Relaxed structures: P42/mnm TiO2(110) on Pbcn MgTe2O5(110)

4 cells of TiO2(110) on 1 of MgTe2O5(110), with [001] along [001]; the film is strained by +0.4% and −1.2% in the plane and +0.1% along its normal. The learned potential PET-MAD placed the film on the substrate, for up to three pairs of terminations. DFT then relaxed up to 6 Å on each side of the interface, with the rest of the substrate held and the rest of the film rigid, and the same atoms of each slab alone.

The interface (16 Mg, 176 O, 32 Te and 48 Ti atoms), relaxed in r2SCAN+rVV10:
272
Lattice="5.9394 0 0 0 12.8125 0 0 0 57.6" pbc="T T F"
O 5.033 2.162 6.889
O 4.38 5.747 6.852
O 3.872 8.57 6.888
O 4.528 12.153 6.854
Mg 4.424 3.891 7.452
Mg 4.486 10.297 7.453
Te 5.604 0.608 7.691
Te 3.306 7.014 7.693
O 2.667 3.514 8.255
O 0.304 9.923 8.256
O 5.152 4.279 9.275
O 3.75 10.682 9.273
O 4.622 0.672 9.396
O 4.297 7.09 9.393
Te 0.034 5.898 9.741
Te 2.935 12.303 9.74
Te 2.901 3.342 10.073
Te 0.069 9.751 10.074
O 1.518 1.948 10.295
O 1.449 8.354 10.297
O 1.851 4.83 10.58
O 1.12 11.24 10.578
Te 0.036 2.204 11.617
O 5.618 5.855 11.575
Te 2.933 8.611 11.617
O 3.293 12.257 11.574
O 0.307 0.555 12.437
O 2.661 6.961 12.436
Mg 1.485 5.295 12.557
Mg 1.485 11.702 12.557
O 1.09 3.225 12.811
O 1.88 9.631 12.811
O 4.059 1.948 12.976
O 4.85 8.354 12.976
Mg 4.455 6.284 13.231
Mg 4.455 12.69 13.231
O 3.265 4.608 13.389
O 5.644 11.014 13.389
Te 3.004 2.942 14.158
O 0.295 5.761 14.175
Te 5.905 9.349 14.158
O 2.674 12.167 14.175
O 4.85 0.397 15.251
O 4.059 6.804 15.251
O 4.455 3.219 15.509
O 4.455 9.625 15.509
Te 5.905 1.86 15.745
Te 3.004 8.267 15.745
Te 0.035 5.653 16.006
Te 2.935 12.06 16.006
O 1.485 4.295 16.242
O 1.485 10.701 16.242
O 1.88 0.71 16.5
O 1.09 7.117 16.5
O 5.644 1.753 17.576
Te 2.935 4.572 17.593
O 3.265 8.159 17.576
Te 0.035 10.978 17.593
O 2.674 2.906 18.362
O 0.295 9.312 18.362
Mg 1.485 1.23 18.52
Mg 1.485 7.636 18.52
O 1.88 5.566 18.775
O 1.09 11.972 18.775
O 4.85 4.289 18.94
O 4.059 10.695 18.94
Mg 4.455 2.218 19.194
Mg 4.455 8.625 19.194
O 3.265 0.542 19.352
O 5.644 6.949 19.352
O 0.295 1.695 20.138
Te 5.905 5.283 20.121
O 2.674 8.102 20.138
Te 3.004 11.69 20.121
O 4.059 2.738 21.214
O 4.85 9.145 21.214
O 4.455 5.56 21.472
O 4.455 11.966 21.472
Te 3.004 4.202 21.708
Te 5.905 10.608 21.708
Te 0.035 1.588 21.969
Te 2.935 7.994 21.969
O 1.485 0.23 22.205
O 1.485 6.636 22.205
O 1.09 3.051 22.463
O 1.88 9.457 22.463
O 3.265 4.094 23.539
O 5.644 10.5 23.539
Te 2.935 0.506 23.556
Te 0.035 6.913 23.556
O 0.295 5.247 24.325
O 2.674 11.653 24.325
Mg 1.485 3.571 24.484
Mg 1.485 9.977 24.484
O 1.88 1.501 24.738
O 1.09 7.907 24.738
O 4.85 0.224 24.903
O 4.059 6.63 24.903
Mg 4.408 4.553 25.102
Mg 4.5 10.96 25.101
O 5.567 2.87 25.284
O 3.341 9.276 25.283
Te 5.853 1.24 26.118
O 2.532 4.138 26.114
Te 3.056 7.647 26.118
O 0.437 10.545 26.114
O 4.668 4.973 27.063
O 4.241 11.379 27.063
O 4.368 1.381 27.481
O 4.542 7.79 27.478
Te 5.81 6.309 27.741
Te 3.099 12.714 27.744
Te 2.962 4.025 27.927
Te 0.007 10.433 27.928
O 0.91 3.57 28.195
O 2.057 9.976 28.194
O 2.481 5.674 28.614
O 0.487 12.083 28.615
O 5.546 5.826 29.488
O 3.363 12.223 29.49
O 1.649 1.505 29.68
O 1.34 7.91 29.681
Te 0.412 2.833 29.865
Te 2.563 9.248 29.866
Mg 1.429 5.995 30.283
Mg 1.54 12.403 30.284
O 1.415 4.003 31.046
O 1.542 10.41 31.043
O 4.45 0.504 32.036
O 4.44 6.908 32.035
O 1.458 0.351 32.072
O 1.487 6.754 32.074
O 5.936 2.499 32.991
O 2.959 8.905 32.982
Ti 2.997 0.531 33.147
O 2.937 2.492 33.062
Ti 1.474 3.808 33.093
Ti 5.891 6.936 33.148
O 0.018 8.899 33.063
Ti 1.48 10.214 33.086
Ti 5.884 0.52 33.186
O 3.03 4.922 33.165
O 5.856 4.931 33.228
Ti 3.004 6.927 33.184
O 3.038 11.338 33.218
O 5.864 11.328 33.17
Ti 4.442 3.652 33.462
Ti 4.455 10.058 33.461
O 4.444 0.566 34.544
O 4.438 6.973 34.544
O 1.464 0.545 34.554
O 1.481 6.952 34.554
O 1.49 10.099 35.148
O 4.431 3.628 35.232
O 1.478 3.692 35.152
O 4.435 10.034 35.231
Ti 1.456 0.492 36.409
Ti 2.821 3.691 36.443
Ti 1.455 6.899 36.409
Ti 2.821 10.095 36.441
Ti 4.421 0.494 36.483
O 2.948 1.755 36.516
O 5.918 1.757 36.518
O 2.963 5.622 36.474
O 5.907 5.623 36.472
Ti 4.425 6.9 36.483
O 2.95 8.162 36.52
O 5.92 8.162 36.515
O 2.963 12.031 36.474
O 5.906 12.027 36.472
Ti 5.869 3.689 36.613
Ti 5.868 10.098 36.615
O 1.457 3.692 37.762
O 4.427 3.692 37.762
O 1.457 10.099 37.762
O 4.427 10.099 37.762
O 1.457 0.487 38.464
O 4.427 0.487 38.464
O 1.457 6.894 38.464
O 4.427 6.894 38.464
Ti 2.942 0.488 39.736
Ti 5.912 0.488 39.736
O 2.941 2.441 39.736
O 5.911 2.441 39.736
Ti 1.457 3.691 39.736
Ti 4.427 3.691 39.736
O 2.943 4.942 39.737
O 5.912 4.942 39.737
Ti 2.942 6.895 39.736
Ti 5.912 6.895 39.736
O 2.941 8.847 39.736
O 5.911 8.847 39.736
Ti 1.457 10.098 39.736
Ti 4.427 10.098 39.736
O 2.943 11.348 39.737
O 5.912 11.348 39.737
O 1.457 0.489 41.008
O 4.427 0.489 41.008
O 1.457 6.896 41.008
O 4.427 6.896 41.008
O 1.457 3.691 41.711
O 4.427 3.691 41.711
O 1.457 10.097 41.711
O 4.427 10.097 41.711
Ti 1.457 0.488 42.983
Ti 4.427 0.488 42.983
O 2.943 1.739 42.984
O 5.912 1.739 42.984
Ti 2.942 3.691 42.983
Ti 5.912 3.691 42.983
O 2.941 5.644 42.982
O 5.911 5.644 42.982
Ti 1.457 6.894 42.983
Ti 4.427 6.894 42.983
O 2.943 8.145 42.984
O 5.912 8.145 42.984
Ti 2.942 10.098 42.983
Ti 5.912 10.098 42.983
O 2.941 12.05 42.982
O 5.911 12.05 42.982
O 1.457 3.692 44.255
O 4.427 3.692 44.255
O 1.457 10.099 44.255
O 4.427 10.099 44.255
O 1.457 0.487 44.958
O 4.427 0.487 44.958
O 1.457 6.894 44.958
O 4.427 6.894 44.958
Ti 2.939 0.485 46.126
Ti 5.909 0.485 46.126
Ti 2.939 6.891 46.126
Ti 5.909 6.891 46.126
O 2.942 2.408 46.251
O 5.912 2.408 46.251
O 2.942 4.971 46.25
O 5.912 4.971 46.25
O 2.942 8.814 46.251
O 5.912 8.814 46.251
O 2.942 11.378 46.25
O 5.912 11.378 46.25
Ti 1.46 3.689 46.364
Ti 4.43 3.689 46.364
Ti 1.46 10.095 46.364
Ti 4.43 10.095 46.364
O 1.458 0.485 47.49
O 4.427 0.485 47.49
O 1.458 6.891 47.49
O 4.427 6.891 47.49
O 1.458 3.696 48.21
O 4.428 3.696 48.21
O 1.458 10.103 48.21
O 4.428 10.103 48.21
Ti 1.459 0.489 49.279
Ti 4.428 0.489 49.279
Ti 1.459 6.895 49.279
Ti 4.428 6.895 49.279
O 2.95 1.693 49.606
O 5.92 1.693 49.606
O 2.949 5.69 49.618
O 5.919 5.69 49.618
O 2.95 8.099 49.606
O 5.92 8.099 49.606
O 2.949 12.096 49.618
O 5.919 12.096 49.618
Ti 2.961 3.694 49.698
Ti 5.931 3.694 49.698
Ti 2.961 10.1 49.698
Ti 5.931 10.1 49.698
O 1.468 3.69 50.754
O 4.438 3.69 50.754
O 1.468 10.096 50.754
O 4.438 10.096 50.754

The strained slab of P42/mnm TiO2(110) alone (96 O and 48 Ti atoms), relaxed in r2SCAN+rVV10:
144
Lattice="5.9394 0 0 0 12.8125 0 0 0 32" pbc="T T F"
O 1.455 0.479 6.611
O 4.425 0.479 6.611
O 1.455 6.885 6.611
O 4.425 6.885 6.611
Ti 2.94 0.481 7.667
Ti 5.91 0.481 7.667
O 2.94 2.48 7.737
O 5.91 2.48 7.737
O 2.94 4.887 7.74
O 5.91 4.887 7.74
Ti 2.94 6.888 7.667
Ti 5.91 6.888 7.667
O 2.94 8.886 7.737
O 5.91 8.886 7.737
O 2.94 11.293 7.74
O 5.91 11.293 7.74
Ti 1.454 3.684 8.065
Ti 4.424 3.684 8.065
Ti 1.454 10.09 8.065
Ti 4.424 10.09 8.065
O 1.455 0.482 9.159
O 4.425 0.482 9.159
O 1.455 6.888 9.159
O 4.425 6.888 9.159
O 1.455 3.682 9.859
O 4.425 3.682 9.859
O 1.455 10.088 9.859
O 4.425 10.088 9.859
Ti 1.454 0.48 11.005
Ti 4.424 0.48 11.005
Ti 1.454 6.886 11.005
Ti 4.424 6.886 11.005
O 2.94 1.762 11.121
O 5.909 1.762 11.121
O 2.94 5.605 11.119
O 5.909 5.605 11.119
O 2.94 8.168 11.121
O 5.909 8.168 11.121
O 2.94 12.011 11.119
O 5.909 12.011 11.119
Ti 2.938 3.683 11.225
Ti 5.908 3.683 11.225
Ti 2.938 10.089 11.225
Ti 5.908 10.089 11.225
O 1.454 3.684 12.401
O 4.424 3.684 12.401
O 1.454 10.09 12.401
O 4.424 10.09 12.401
O 1.454 0.479 13.104
O 4.424 0.479 13.104
O 1.454 6.885 13.104
O 4.424 6.885 13.104
Ti 2.939 0.48 14.376
Ti 5.909 0.48 14.376
O 2.938 2.432 14.375
O 5.908 2.432 14.375
Ti 1.454 3.683 14.376
Ti 4.424 3.683 14.376
O 2.94 4.934 14.376
O 5.91 4.934 14.376
Ti 2.939 6.886 14.376
Ti 5.909 6.886 14.376
O 2.938 8.839 14.375
O 5.908 8.839 14.375
Ti 1.454 10.089 14.376
Ti 4.424 10.089 14.376
O 2.94 11.34 14.376
O 5.91 11.34 14.376
O 1.454 0.481 15.648
O 4.424 0.481 15.648
O 1.454 6.887 15.648
O 4.424 6.887 15.648
O 1.454 3.682 16.35
O 4.424 3.682 16.35
O 1.454 10.088 16.35
O 4.424 10.088 16.35
Ti 1.454 0.48 17.622
Ti 4.424 0.48 17.622
O 2.94 1.73 17.623
O 5.91 1.73 17.623
Ti 2.939 3.683 17.622
Ti 5.909 3.683 17.622
O 2.938 5.635 17.622
O 5.908 5.635 17.622
Ti 1.454 6.886 17.622
Ti 4.424 6.886 17.622
O 2.94 8.137 17.623
O 5.91 8.137 17.623
Ti 2.939 10.089 17.622
Ti 5.909 10.089 17.622
O 2.938 12.042 17.622
O 5.908 12.042 17.622
O 1.454 3.684 18.894
O 4.424 3.684 18.894
O 1.454 10.09 18.894
O 4.424 10.09 18.894
O 1.454 0.479 19.597
O 4.424 0.479 19.597
O 1.454 6.885 19.597
O 4.424 6.885 19.597
Ti 2.937 0.477 20.765
Ti 5.906 0.477 20.765
Ti 2.937 6.883 20.765
Ti 5.906 6.883 20.765
O 2.939 2.399 20.891
O 5.909 2.399 20.891
O 2.94 4.963 20.89
O 5.909 4.963 20.89
O 2.939 8.806 20.891
O 5.909 8.806 20.891
O 2.94 11.369 20.89
O 5.909 11.369 20.89
Ti 1.457 3.681 21.004
Ti 4.427 3.681 21.004
Ti 1.457 10.087 21.004
Ti 4.427 10.087 21.004
O 1.455 0.476 22.129
O 4.425 0.476 22.129
O 1.455 6.883 22.129
O 4.425 6.883 22.129
O 1.455 3.688 22.849
O 4.425 3.688 22.849
O 1.455 10.094 22.849
O 4.425 10.094 22.849
Ti 1.456 0.48 23.919
Ti 4.426 0.48 23.919
Ti 1.456 6.886 23.919
Ti 4.426 6.886 23.919
O 2.948 1.684 24.246
O 5.917 1.684 24.246
O 2.948 8.091 24.246
O 5.917 8.091 24.246
Ti 2.958 3.685 24.337
Ti 5.928 3.685 24.337
O 2.946 5.681 24.257
O 5.916 5.681 24.257
Ti 2.958 10.091 24.337
Ti 5.928 10.091 24.337
O 2.946 12.088 24.257
O 5.916 12.088 24.257
O 1.466 3.681 25.393
O 4.435 3.681 25.393
O 1.466 10.087 25.393
O 4.435 10.087 25.393
